Relaxed point defects in Sc4Ta2C5 (C2/m)

Each is one defect in a periodic cell, named by the atoms that it adds and removes. Nearby atoms may have rearranged, and its site needn't be the most stable one. Unless it was free, the lattice is the bulk crystal's, which may come from another functional.

O in place of one C atom (C24OSc20Ta10, net moment 0.9 μB), relaxed in r2SCAN:
55
Lattice="7.6332 0 -5.4012 1.1348 -4.9047 -10.5496 2.2697 0 -21.0992" pbc="T T T"
C 9.052 -4.895 -31.766
Sc 9.971 -3.172 -30.458
C 8.063 -3.386 -29.071
Ta 8.744 -4.829 -27.768
Sc 8.986 -1.727 -27.792
Sc 6.143 -3.166 -27.741
Ta 3.158 -4.901 -27.567
C 4.251 -3.39 -26.396
C 7.074 -1.51 -26.447
Ta 8.218 -0.002 -25.273
Sc 8.005 -3.187 -25.155
Sc 5.157 -1.755 -25.103
C 8.911 -1.518 -23.86
C 6.091 -3.384 -23.798
C 3.27 -1.518 -23.736
Sc 7.025 -1.755 -22.493
Sc 4.177 -3.187 -22.441
C 7.931 -3.39 -21.2
C 2.274 -3.442 -21.098
C 5.108 -1.51 -21.15
Ta 9.023 -4.901 -20.029
Ta 6.167 -0.006 -20.028
Sc 6.039 -3.166 -19.855
Sc 8.845 -1.718 -19.908
Ta 3.437 -4.829 -19.829
Sc 3.196 -1.727 -19.805
C 4.119 -3.387 -18.525
C 6.955 -1.513 -18.542
Sc 7.856 -3.165 -17.254
Sc 5.033 -1.724 -17.197
Sc 2.21 -3.172 -17.138
C 5.962 -3.371 -15.905
C 3.118 -1.509 -15.859
C 5.953 -0.001 -15.911
C 3.13 -4.895 -15.83
Ta 4.229 0 -14.681
Sc 4.026 -3.138 -14.558
Sc 6.877 -1.723 -14.621
C 7.786 -3.367 -13.325
C 2.126 -3.367 -13.172
C 4.956 -1.52 -13.249
Sc 5.886 -3.138 -11.939
Sc 3.035 -1.723 -11.876
Ta 5.683 0 -11.816
C 3.95 -3.371 -10.592
C 6.794 -1.509 -10.638
C 3.959 -0.001 -10.586
C 1.139 -4.901 -10.548
O 1.139 -1.693 -10.548
Sc 4.879 -1.724 -9.3
Sc 2.056 -3.165 -9.243
C 2.957 -1.513 -7.955
Sc 1.067 -1.718 -6.589
Ta 3.744 -0.006 -6.469
Ta 1.694 -0.001 -1.225
